Relaxed structures: amorphous SiO2/HfO2 with an oxide layer of 50% Gd and 50% Po

Each slab has the added oxide between SiO2 below and HfO2 above. Learned potentials melted, quenched and relaxed it. DFT then relaxed only its middle, for up to 12 steps.

A slab (Gd4Hf24O110Po4Si24), relaxed in r2SCAN:
166
Lattice="10.5 0 0 0 10.5 0 0 0 29" pbc="T T F"
O 8.543 4.627 5.027
O 10.306 6.548 5.049
O 1.223 1.496 5.058
O 0.797 4.043 5.051
O 3.434 2.932 5.342
O 5.775 4.204 5.287
O 0.224 9.252 5.386
Si 10.056 5 5.531
Si 1.808 2.898 5.667
Si 1.114 0.074 5.839
Si 7.151 4.893 5.851
O 6.842 6.506 5.883
O 2.092 7.518 5.879
Si 0.482 7.724 5.931
O 2.669 10.062 5.892
Si 4.738 3.371 6.245
O 4.549 8.046 6.189
Si 3.081 8.616 6.527
Si 5.918 7.465 6.82
O 5.706 2.26 7.015
O 0.391 0.531 7.207
O 10.038 4.964 7.162
O 1.788 3.089 7.304
O 7.397 4.171 7.297
O 6.677 8.809 7.302
O 8.363 1.619 7.392
O 4.088 4.281 7.441
O 0.072 7.45 7.506
Si 7.131 2.637 7.782
Si 9.507 0.617 8.015
O 5.611 6.534 8.112
O 2.691 8.867 8.092
O 8.942 9.605 8.119
Si 2.647 4.184 8.177
O 1.87 5.605 8.166
Si 0.286 5.98 8.187
Si 7.537 9.067 8.647
O 7.01 2.644 9.386
O 6.84 10.297 9.437
O 9.947 1.054 9.472
Si 6.227 6.609 9.611
O 7.396 7.761 9.584
O 2.774 3.73 9.709
O 10.209 5.758 9.686
Si 2.812 9.334 9.667
O 4.42 9.51 9.989
O 7.058 5.318 10.132
O 2.261 0.32 10.184
O 2.085 8.239 10.576
Si 5.73 10.173 10.614
O 9.938 3.261 10.685
O 5.022 6.788 10.685
Si 9.777 1.669 10.915
Si 6.94 2.179 10.912
Si 10.246 4.808 11.002
O 5.625 1.246 11.145
Si 2.635 3.919 11.311
O 8.263 1.348 11.428
O 1.262 4.827 11.642
Si 2 0.887 11.714
Si 7.379 4.991 11.685
O 0.358 1.026 11.915
O 2.538 2.418 11.901
O 6.97 3.438 11.923
O 3.946 4.672 11.879
O 6.342 9.368 11.873
O 8.979 5.261 11.97
Si 4.758 6.078 12.151
O 6.323 5.767 12.66
Gd 2.155 8.195 12.69
O 2.542 10.352 12.835
O 3.857 6.946 13.139
Po 6.633 10.469 13.618
O 0.566 8.18 14.267
O 5.283 9.218 14.351
O 8.096 9.402 14.394
O 3.626 1.97 15.396
O 5.457 6.005 15.403
O 8.335 6.499 15.438
Po -0.001 9.748 15.394
O 2.433 4.883 15.669
Gd 3.864 10.42 15.732
O 8.278 2.13 15.82
Gd 7.229 4.645 15.823
O 0.828 1.984 15.915
O 6.154 0.468 15.951
Gd 6.87 8.158 15.956
Po 10.256 6.144 16.053
Po 3.699 6.537 16.113
O 9.419 4.33 16.425
O 1.808 9.47 16.373
Hf 2.451 3.058 16.462
Si 6.984 1.63 16.664
O 9.462 8.533 16.686
O 4.737 8.379 16.837
O 6.105 2.994 16.889
Hf 9.912 2.347 17.228
O 10.347 0.317 17.775
O 6.697 5.705 17.757
O 0.966 3.466 17.962
O 3.938 5.615 17.972
O 0.258 6.263 17.991
O 6.985 9.147 17.977
O 3.638 0.16 18.079
O 7.653 1.171 18.086
O 3.633 2.894 18.154
Hf 5.348 3.953 18.538
Hf 1.73 9.752 18.516
Hf 5.126 9.163 18.749
Hf 8.865 9.555 18.674
O 2.992 8.179 19.012
O 7.306 3.933 19.322
O 9.511 2.564 19.361
O 8.548 7.588 19.412
O 0.225 8.769 19.354
Hf 7.229 6.032 19.649
O 5.497 7.496 19.715
Hf 3.65 1.505 19.793
O 5.514 2.381 19.806
Hf 3.683 6.516 19.814
Hf 10.432 6.876 19.841
Hf 7.575 2.019 19.943
Hf 0.592 3.661 19.884
O 2.117 0.12 20.221
O 1.737 5.574 20.236
O 8.623 0.127 20.287
O 5.259 5.161 20.265
O 9.189 5.309 20.328
O 5.2 10.437 20.273
O 2.153 2.762 20.364
O 0.175 1.369 21.936
O 3.681 1.366 21.93
O 7.186 1.366 21.931
O 0.184 6.622 21.945
O 3.691 6.621 21.936
O 7.185 6.619 21.94
O 0.182 4.096 22.134
O 3.685 4.093 22.121
O 7.184 4.091 22.13
O 0.18 9.341 22.137
O 3.681 9.341 22.13
O 7.185 9.338 22.132
Hf 1.935 5.211 22.42
Hf 5.435 5.21 22.418
Hf 8.932 5.211 22.426
Hf 1.931 10.458 22.419
Hf 5.433 10.455 22.413
Hf 8.931 10.458 22.42
Hf 0.181 2.623 23.52
Hf 3.683 2.623 23.512
Hf 7.182 2.619 23.517
Hf 0.182 7.874 23.53
Hf 3.684 7.872 23.523
Hf 7.183 7.871 23.526
O 1.931 1.331 23.887
O 5.434 1.327 23.882
O 8.929 1.328 23.893
O 1.936 3.771 23.942
O 5.43 3.769 23.943
O 1.941 6.58 23.895
O 5.434 6.577 23.896
O 8.932 6.579 23.902
O 5.432 9.02 23.946
O 8.93 3.77 23.95
O 1.932 9.023 23.95
O 8.93 9.022 23.954

A slab (Gd4Hf24O110Po4Si24), relaxed in r2SCAN:
166
Lattice="10.5 0 0 0 10.5 0 0 0 29" pbc="T T F"
O 4.267 8.167 5.009
O 4.216 2.88 5.137
O 5.078 5.465 5.062
O 3.462 0.288 5.252
O 9.48 2.924 5.449
O 1.594 2.156 5.531
O 6.843 3.628 5.501
O 1.657 8.867 5.648
Si 5.203 6.975 5.688
Si 3.172 1.799 5.808
Si 5.261 3.991 5.762
O 6.788 7.422 5.79
Si 3.259 9.254 5.759
O 10.28 0.239 5.884
O 8.656 5.58 5.972
O 9.494 8.159 6.02
Si 0.085 1.847 6.08
Si 8.335 3.964 6.076
Si 0.212 9.227 6.371
Si 8.275 7.118 6.452
O 4.516 6.729 7.128
O 3.715 9.208 7.33
O 3.427 1.845 7.419
O 4.916 3.97 7.375
O 0.013 2.103 7.682
O 8.313 3.641 7.657
O 0.502 9.185 7.99
O 8.092 7.309 8.072
Si 3.869 7.798 8.127
Si 4.4 2.756 8.348
Si 9.313 2.744 8.55
O 2.362 7.375 8.555
O 5.733 1.923 8.743
Si 1.069 8.156 9.104
O 8.213 1.86 9.38
O 10.458 7.019 9.36
O 4.752 8.078 9.413
Si 8.849 7.103 9.495
O 3.601 3.227 9.652
O 10.231 3.323 9.807
Si 6.769 2.372 9.937
O 6.703 3.986 10.213
O 3.615 10.344 10.231
O 1.086 1.033 10.257
O 8.452 5.79 10.327
O 8.47 8.416 10.294
O 1.425 8.954 10.483
Si 4.754 9.217 10.539
O 6.242 9.829 10.554
Si 0.509 2.416 10.899
Si 2.097 10.407 10.876
O 5.946 6.424 11.023
Si 3.224 3.732 11.139
O 2.976 5.305 11.097
Si 7.122 5.28 11.093
Si 7.637 9.384 11.24
O 8.627 0.139 11.386
O 6.427 1.869 11.44
O 1.79 3.092 11.621
O 4.429 8.532 12.005
O 10.056 2.145 12.225
O 4.291 3.175 12.228
O 2.331 0.207 12.431
Si 9.187 0.83 12.714
O 7.263 5.251 12.746
Po 2.185 6.498 12.65
O 7.37 8.675 12.679
Si 5.572 2.321 12.757
Po 5.802 6.983 12.985
O 5.211 0.941 13.542
O 3.954 6.064 13.478
O 10.29 10.402 13.465
O 8.054 0.964 13.813
O 1.164 5.115 13.788
O 9.952 7.102 13.923
Gd 3.843 9.781 13.867
O 6.331 3.071 13.985
Gd 1.265 1.455 14.12
O 2.162 8.079 14.16
Gd 8.883 8.899 14.501
Si 0.07 5.901 14.775
Hf 6.641 1.333 15.246
O 7.231 7.272 15.23
Gd 7.269 4.714 15.304
O 2.297 10.462 15.295
O 4.81 8.462 15.378
O 9.486 5.053 15.626
O 0.041 2.127 15.681
O 7.021 9.816 15.698
Si 6.289 8.352 16.026
O 0.93 6.449 16.083
Po 1.866 8.507 16.126
O 7.801 2.608 16.228
O 4.98 1.711 16.258
O 10.399 9.158 16.279
O 5.58 5.304 16.519
Po 9.637 2.47 17.404
O 6.218 8.184 17.649
O 0.678 3.95 17.726
Hf 10.291 5.763 17.803
O 3.31 3.81 18.008
O 8.689 0.173 18.074
Hf 4.477 2.05 18.091
O 8.634 4.379 18.052
O 8.802 7.281 18.112
O 3.318 0.22 18.151
Hf 4.685 5.343 18.192
O 0.884 7.571 18.22
O 3.716 7.326 18.258
Hf 9.835 9.034 18.316
O 5.791 0.586 18.695
O 5.78 3.459 18.727
Hf 4.722 9.216 18.693
O 0.889 2.058 19.445
Hf 1.919 3.804 19.503
O 6.156 5.829 19.462
O 0.726 9.653 19.519
O 0.878 5.575 19.591
Hf 7.397 7.367 19.631
Hf 7.474 0.28 19.667
Hf 2.074 0.51 19.738
Hf 7.438 4.085 19.659
Hf 2.227 7.203 19.679
O 8.193 2.167 20.043
O 6.131 8.993 20.045
O 3.414 2.152 20.102
O 3.353 5.531 20.104
O 8.662 9.065 20.108
O 8.555 5.721 20.241
O 3.308 9.068 20.171
O 2.167 0.378 21.779
O 7.417 0.375 21.78
O 2.167 3.876 21.781
O 7.414 3.878 21.781
O 2.167 7.377 21.778
O 7.417 7.373 21.779
O 4.694 0.378 21.98
O 9.947 0.374 21.979
O 4.695 3.88 21.979
O 9.945 3.872 21.98
O 4.696 7.378 21.977
O 9.945 7.375 21.977
Hf 3.584 2.128 22.264
Hf 8.834 2.123 22.265
Hf 3.583 5.629 22.264
Hf 8.834 5.624 22.264
Hf 3.584 9.127 22.264
Hf 8.835 9.126 22.264
Hf 0.923 0.373 23.367
Hf 6.17 0.376 23.366
Hf 0.92 3.872 23.367
Hf 6.169 3.877 23.367
Hf 0.92 7.373 23.365
Hf 6.172 7.376 23.366
O 2.218 2.125 23.737
O 7.465 2.125 23.736
O 2.218 5.627 23.738
O 7.469 5.628 23.738
O 2.218 9.125 23.737
O 7.467 9.128 23.736
O 5.024 2.129 23.792
O 10.277 2.123 23.792
O 5.027 5.63 23.791
O 10.278 5.624 23.789
O 5.026 9.126 23.791
O 10.277 9.124 23.791

A slab (Gd4Hf24O110Po4Si24), relaxed in r2SCAN:
166
Lattice="10.5 0 0 0 10.5 0 0 0 29" pbc="T T F"
O 6.141 0.869 5.062
O 5.346 5.989 5.24
O 4.824 8.987 5.183
O 8.602 1.873 5.349
O 6.362 3.542 5.288
O 3.577 0.885 5.682
Si 7.016 2.098 5.689
Si 4.957 0.007 5.79
O 0.947 1.643 5.823
O 10.083 3.88 5.812
Si 5.143 7.518 5.85
O 1.465 5.712 5.916
O 9.335 6.486 5.873
Si 9.977 2.309 6.158
Si 5.979 4.816 6.218
O 6.708 7.78 6.33
Si 10.425 5.354 6.368
Si 2.174 0.802 6.503
O 1.809 9.721 6.474
Si 7.979 6.825 6.748
O 3.753 7.246 6.713
O 7.331 5.355 6.937
Si 2.366 6.455 7.067
O 6.782 2.084 7.301
O 5.356 10.391 7.388
O 5.014 4.557 7.499
O 1.222 7.476 7.612
O 9.706 1.882 7.704
Si 1.21 9.049 7.822
O 10.347 5.186 7.983
O 2.41 1.189 8.099
O 8.545 7.534 8.068
O 10.334 9.829 8.097
Si 6.513 0.741 8.159
O 2.702 5.34 8.194
O 7.905 10.429 8.177
Si 9.359 0.531 8.538
Si 4.13 4.897 8.815
O 2.314 9.3 8.996
Si 2.482 0.327 9.489
Si 10.312 4.932 9.587
Si 9.057 7.394 9.621
O 6.141 1.249 9.653
O 3.855 3.61 9.707
O 4.685 6.126 9.712
O 0.146 7.89 9.791
O 9.005 5.81 10.01
O 9.292 0.792 10.129
O 3.803 0.543 10.313
O 1.124 5.595 10.316
O 10.32 3.525 10.374
O 1.288 0.585 10.528
Si 1.135 7.112 10.849
Si 5.151 1.134 10.941
O 8.466 8.139 10.96
O 2.707 7.4 11.101
Si 4.078 6.513 11.168
Si 10.393 0.638 11.307
Si 3.607 3.545 11.314
O 2.139 3.016 11.624
O 4.796 2.531 11.743
Si 0.549 3.34 11.879
O 3.738 5.073 11.928
O 5.698 0.129 12.035
O 5.218 7.3 11.956
O 0.319 7.34 12.248
O 10.046 9.841 12.2
O 10.397 1.893 12.33
Si 9.472 8.303 12.298
O 0.387 4.433 13.014
Po 7.251 10.332 13.377
Si 5.311 7.32 13.583
O 8.702 8.137 13.673
O 6.572 6.46 14.099
O 5.766 8.86 14.084
O 7.13 1.639 14.221
Gd 2.063 5.507 14.217
O 3.852 7.043 14.217
O 2.691 3.483 14.723
Po 7.741 4.432 14.853
O 1.748 8.809 15.24
O 7.742 9.826 15.399
Hf 7.378 7.821 15.548
O 9.984 0.659 15.557
Po 0.815 2.333 15.605
O 6.003 4.322 15.786
O 8.48 6.026 15.936
Gd 3.894 8.849 15.91
O 8.717 3.038 15.954
O 2.363 1.101 16.061
Gd 4.303 2.838 16.053
Po 0.006 9.133 16.06
O 5.522 0.829 16.194
O 1.403 5.614 16.167
Hf 7.612 1.235 16.289
O 5.673 7.648 16.419
O 3.665 4.608 17.634
O 7.985 7.954 17.556
O 0.815 2.365 17.683
O 6.708 2.425 17.723
O 3.426 7.368 17.735
O 0.606 10.022 17.745
O 0.329 7.498 17.798
Gd 5.451 5.936 17.929
O 3.812 9.968 17.865
O 7.424 0.015 17.968
Hf 1.944 5.925 18.046
O 3.84 2.012 18.082
Hf 9.073 6.262 18.051
Hf 2.183 0.743 18.241
Hf 5.518 0.693 18.321
O 10.486 4.942 18.425
O 7.592 5.051 18.46
Hf 7.145 3.349 19.442
Hf 3.82 8.507 19.45
Hf 7.582 8.944 19.387
Hf 0.378 3.305 19.463
Hf 3.759 3.474 19.493
Hf 0.404 8.728 19.503
O 2.078 4.543 19.627
O 5.623 9.67 19.62
O 5.432 4.459 19.65
O 2.113 9.819 19.723
O 9.028 2.554 19.796
O 5.383 7.189 19.792
O 9.027 7.222 19.848
O 9.251 9.81 19.783
O 1.986 1.98 19.899
O 2.002 7.247 19.883
O 5.581 1.939 19.964
O 0.286 8.409 21.549
O 3.781 8.412 21.549
O 7.289 8.41 21.546
O 0.287 3.16 21.554
O 3.781 3.162 21.552
O 7.289 3.159 21.551
O 0.29 0.633 21.743
O 3.789 0.637 21.743
O 7.29 0.635 21.744
O 0.292 5.882 21.745
O 3.789 5.886 21.744
O 7.291 5.883 21.738
Hf 2.039 1.754 22.036
Hf 5.54 1.752 22.035
Hf 9.041 1.751 22.036
Hf 2.039 7.003 22.035
Hf 5.541 7.001 22.03
Hf 9.041 7 22.032
Hf 0.29 4.416 23.138
Hf 3.789 4.419 23.135
Hf 7.291 4.418 23.131
Hf 0.289 9.665 23.134
Hf 3.788 9.668 23.133
Hf 7.29 9.664 23.132
O 2.038 3.126 23.508
O 5.538 3.127 23.503
O 9.04 3.124 23.506
O 2.037 8.376 23.504
O 5.539 8.375 23.498
O 9.039 8.373 23.501
O 2.04 0.318 23.562
O 5.539 0.316 23.561
O 9.04 0.314 23.563
O 2.042 5.569 23.565
O 5.542 5.567 23.558
O 9.038 5.567 23.561

A slab (Gd4Hf24O110Po4Si24), relaxed in r2SCAN:
166
Lattice="10.5 0 0 0 10.5 0 0 0 30" pbc="T T F"
O 1.266 4.502 5.479
O 0.423 7.21 5.587
O 9.204 5.132 5.656
O 2.024 1.841 5.804
O 6.231 4.824 5.844
O 7.524 7.031 5.912
O 1.295 9.807 5.872
Si 0.225 5.643 6.043
O 9.134 9.117 6.027
O 6.347 9.361 5.994
O 3.734 3.728 6.188
Si 2.143 3.384 6.308
Si 7.704 5.474 6.25
Si 0.193 8.676 6.312
O 3.873 10.435 6.396
Si 2.305 0.413 6.538
Si 7.675 8.526 6.474
Si 4.957 4.532 6.872
Si 5.14 9.681 7.069
O 4.251 5.845 7.511
O 0.579 5.734 7.637
O 1.551 3.405 7.85
O 7.866 5.01 7.799
O 4.654 8.32 7.808
O 0.396 8.59 7.904
O 2.048 0.667 8.121
O 5.615 3.677 8.089
O 7.579 8.41 8.099
O 5.914 10.472 8.271
O 7.849 2.363 8.538
Si 7.139 3.821 8.618
Si 4.088 7.032 8.598
Si 1.022 4.642 8.761
O 2.556 7.418 8.948
Si 7.001 9.549 9.094
Si 1.189 8.236 9.252
O 8.27 10.499 9.5
Si 2.367 0.371 9.68
O 2.281 5.005 9.698
O 10.28 4.626 9.807
Si 7.75 1.454 9.954
O 4.577 6.276 9.957
O 3.899 10.383 10.022
O 1.436 9.615 10.087
O 6.926 4.422 10.163
O 0.297 7.259 10.177
O 6.452 8.762 10.337
O 6.25 1.067 10.603
O 2.189 1.726 10.559
Si 3.502 5.276 10.733
Si 10.108 5.936 10.833
O 8.523 6.304 10.895
O 4.032 3.72 10.98
Si 4.945 0.269 11.192
O 8.436 2.124 11.26
Si 7.166 5.575 11.332
Si 3.179 2.499 11.614
O 6.243 6.828 11.907
Si 6.497 8.43 11.923
O 4.298 1.422 12.127
O 3.131 5.846 12.155
O 0.12 5.603 12.292
O 5.239 9.527 12.255
O 7.141 4.712 12.72
Po 7.19 2.648 12.883
O 2.334 2.888 12.935
O 7.676 8.89 12.889
Gd 1.718 5.178 13.614
O 8.931 3.001 13.707
O 3.105 0.164 14.247
O 0.148 0.513 14.221
Gd 8.777 10.039 14.422
O 7.093 1.044 14.537
Hf 1.665 1.644 14.46
O 0.635 3.387 14.893
Po 4.792 9.953 14.887
O 1.757 6.979 15.01
Si 9.555 3.609 15.103
O 5.145 6.871 15.232
O 9.368 5.219 15.254
Po 6.797 5.666 15.286
O 6.245 3.669 15.461
O 3.087 4.859 15.62
O 9.193 8.525 16.029
O 2.499 2.033 16.212
Hf 3.326 6.884 16.25
O 8.816 2.825 16.306
O 5.156 0.838 16.378
Gd 10.486 6.787 16.363
Hf 7.127 1.855 16.543
O 3.905 9.017 16.521
O 8.091 0.085 16.929
Po 3.638 3.514 16.995
O 7.312 5.918 17.223
Si 9.171 9.451 17.416
O 1.837 6.866 17.649
O 0.156 10.051 17.629
O 4.435 5.811 17.68
Hf 4.277 10.493 18.107
O 6.309 2.188 18.36
O 2.352 4.143 18.431
O 9.978 5.868 18.448
O 8.917 8.409 18.671
O 2.988 1.475 18.764
O 10.167 1.935 18.838
O 2.837 9.432 18.938
Hf 1.123 0.579 19.047
O 5.751 9.731 19.038
Hf 8.066 5.993 19.052
Hf 1.3 5.745 19.27
Si 4.689 5.876 19.269
O 6.014 6.785 19.601
O 8.052 4.185 19.815
O 4.932 4.357 19.857
O 3.325 6.499 19.975
Hf 6.364 2.777 20.232
Hf 9.769 2.892 20.439
O 0.802 9.581 20.383
Gd 2.877 3.058 20.459
O 0.787 4.225 20.454
Hf 2.621 8.452 20.625
Hf 6.32 8.656 20.575
Hf 9.569 8.644 20.735
O 8.207 7.019 20.838
O 0.969 7.08 20.82
O 7.997 9.671 20.831
O 1.053 1.633 20.906
O 4.715 1.811 20.904
O 8.023 1.882 20.941
O 4.477 8.577 21.228
O 2.782 5.114 22.503
O 6.286 5.106 22.506
O 9.782 5.109 22.503
O 2.777 10.36 22.503
O 6.284 10.357 22.508
O 9.774 10.36 22.506
O 2.783 2.384 22.704
O 6.283 2.381 22.711
O 9.781 2.385 22.707
O 2.781 7.636 22.689
O 6.28 7.63 22.696
O 9.778 7.634 22.693
Hf 1.03 1.27 22.992
Hf 4.53 1.27 22.999
Hf 8.031 1.267 23
Hf 1.029 6.519 22.981
Hf 4.528 6.517 22.987
Hf 8.03 6.515 22.987
Hf 2.783 3.856 24.089
Hf 6.284 3.852 24.093
Hf 9.784 3.855 24.091
Hf 2.779 9.1 24.082
Hf 6.281 9.098 24.087
Hf 9.779 9.099 24.085
O 1.034 2.704 24.52
O 4.532 2.704 24.525
O 8.034 2.702 24.528
O 1.032 5.145 24.454
O 4.53 5.143 24.459
O 8.034 5.143 24.461
O 1.03 7.949 24.509
O 4.527 7.948 24.513
O 8.029 7.946 24.513
O 1.026 10.389 24.457
O 4.525 10.388 24.461
O 8.028 10.387 24.466

A slab (Gd4Hf24O110Po4Si24), relaxed in r2SCAN:
166
Lattice="10.5 0 0 0 10.5 0 0 0 29" pbc="T T F"
O 4.432 2.27 5.002
O 1.666 3.479 5.119
O 6.175 0.134 5.288
O 9.395 3.806 5.347
O 7.003 2.709 5.42
Si 5.783 1.675 5.729
Si 3.135 2.977 5.735
O 8.606 9.774 5.671
O 6.801 7.912 5.944
O 7.207 5.324 5.962
O 0.163 8.031 5.994
Si 0.353 3.848 6.071
Si 7.929 3.869 6.073
Si 7.053 9.508 6.114
O 0.58 0.2 6.228
O 3.737 4.37 6.3
O 2.503 6.864 6.447
Si 10.016 9.482 6.411
O 2.725 1.775 6.741
O 0.433 5.36 6.687
Si 6.63 6.561 6.849
Si 0.928 6.899 6.9
Si 3.577 5.791 7.046
O 5.041 6.431 7.138
Si 1.262 1.297 7.231
O 0.365 2.667 7.217
O 5.627 1.62 7.364
O 8.175 3.65 7.66
O 6.676 9.743 7.687
O 9.646 9.429 7.979
O 7.392 6.573 8.294
Si 6.426 0.661 8.422
O 2.892 5.455 8.478
O 0.65 7.372 8.456
O 1.536 0.612 8.659
O 7.923 1.244 8.684
Si 8.364 2.779 9.054
Si 10.182 8.47 9.204
O 9.401 5.462 9.476
O 3.408 9.697 9.622
O 3.647 1.907 9.669
O 9.869 2.987 9.711
Si 8.136 6.452 9.681
O 5.854 0.166 9.841
Si 2.621 0.662 9.833
O 8.832 7.898 9.963
Si 2.69 5.647 10.066
Si 10.36 4.431 10.297
O 1.494 4.532 10.306
O 7.433 3.172 10.371
Si 4.801 9.565 10.399
O 5.307 8.026 10.473
O 0.499 8.958 10.544
O 4.243 5.489 10.644
O 6.971 6.042 10.744
O 2.167 6.982 10.811
Si 5.448 6.526 11.113
O 2.124 0.846 11.345
Si 1.292 8.065 11.683
Gd 3.803 2.23 11.823
O 9.915 4.859 11.784
Si 7.346 2.635 11.937
O 4.634 10.15 11.918
O 7.883 1.12 12.031
O 5.845 2.923 12.486
O 2.388 8.937 12.568
Po 8.121 9.651 12.617
O 5.318 6.579 12.726
O 0.402 7.458 12.9
O 8.241 3.453 13.065
Si 3.55 9.942 13.124
Si 9.618 4.29 13.249
O 3.187 3.869 13.293
O 7.638 7.637 13.276
O 0.502 3.519 13.632
O 3.439 0.92 13.805
O 6.577 9.859 13.815
Gd 5.314 4.593 14.043
Si 1.923 3.918 14.286
O 4.118 8.995 14.334
O 9.246 9.429 14.292
O 9.357 5.335 14.421
Hf 5.818 7.789 14.378
Gd 2.154 7.604 14.681
Hf 8.966 7.223 14.789
O 1.952 5.338 15.044
O 4.35 6.425 15.039
O 1.76 9.892 15.405
O 9.697 1.637 15.542
O 1.968 2.874 15.605
O 7.018 6.673 15.569
O 0.254 7.557 15.825
O 4.575 3.903 15.89
Po 6.742 0.328 16.007
Po 2.982 0.756 16.121
O 6.194 8.952 16.224
Gd 10.21 9.922 16.191
Hf 3.388 5.306 16.605
O 8.696 8.119 16.679
Po 0.076 2.784 16.807
O 2.798 7.317 16.893
O 5.317 0.845 17.392
O 8.345 0.317 17.471
O 1.205 1.249 17.51
O 1.083 5.549 17.589
Hf 6.999 7.425 17.725
O 8.519 5.878 17.819
O 5.034 6.161 17.817
Hf 10.217 7.17 17.839
O 3.189 10.005 17.773
O 0.459 9.002 18.316
O 3.265 4.177 18.508
Hf 3.682 7.811 18.535
O 5.509 8.668 18.711
O 6.722 3.754 18.975
O 8.245 8.399 19.026
O 10.178 3.695 19.116
Hf 5.119 4.863 19.344
Hf 1.622 10.38 19.319
Hf 4.805 10.49 19.297
Hf 8.391 4.742 19.418
Hf 1.421 4.838 19.367
Hf 8.449 10.281 19.402
O 6.701 0.688 19.821
O 10.228 0.695 19.832
O 3.214 1.166 19.841
O 6.724 6.186 19.804
O 3.184 6.294 19.836
O 10.349 6.254 19.796
O 3.108 9.07 19.915
O 1.471 5.033 21.459
O 4.97 5.036 21.457
O 8.479 5.035 21.459
O 1.472 10.284 21.458
O 4.973 10.287 21.458
O 8.479 10.283 21.459
O 1.471 2.312 21.654
O 4.968 2.314 21.651
O 8.469 2.312 21.656
O 1.468 7.561 21.658
O 4.967 7.563 21.655
O 8.465 7.561 21.657
Hf 3.219 1.2 21.942
Hf 6.718 1.202 21.943
Hf 10.22 1.198 21.942
Hf 10.217 6.449 21.945
Hf 3.217 6.451 21.944
Hf 6.716 6.45 21.945
Hf 1.471 3.785 23.043
Hf 4.968 3.786 23.042
Hf 8.472 3.785 23.043
Hf 1.469 9.036 23.044
Hf 4.968 9.036 23.043
Hf 8.469 9.035 23.044
O 3.219 5.081 23.416
O 6.72 5.079 23.414
O 10.221 5.08 23.418
O 3.218 10.331 23.415
O 6.72 10.33 23.413
O 10.22 10.329 23.416
O 3.221 2.639 23.468
O 6.717 2.64 23.467
O 10.22 2.639 23.466
O 3.219 7.891 23.469
O 6.714 7.889 23.471
O 10.216 7.889 23.468
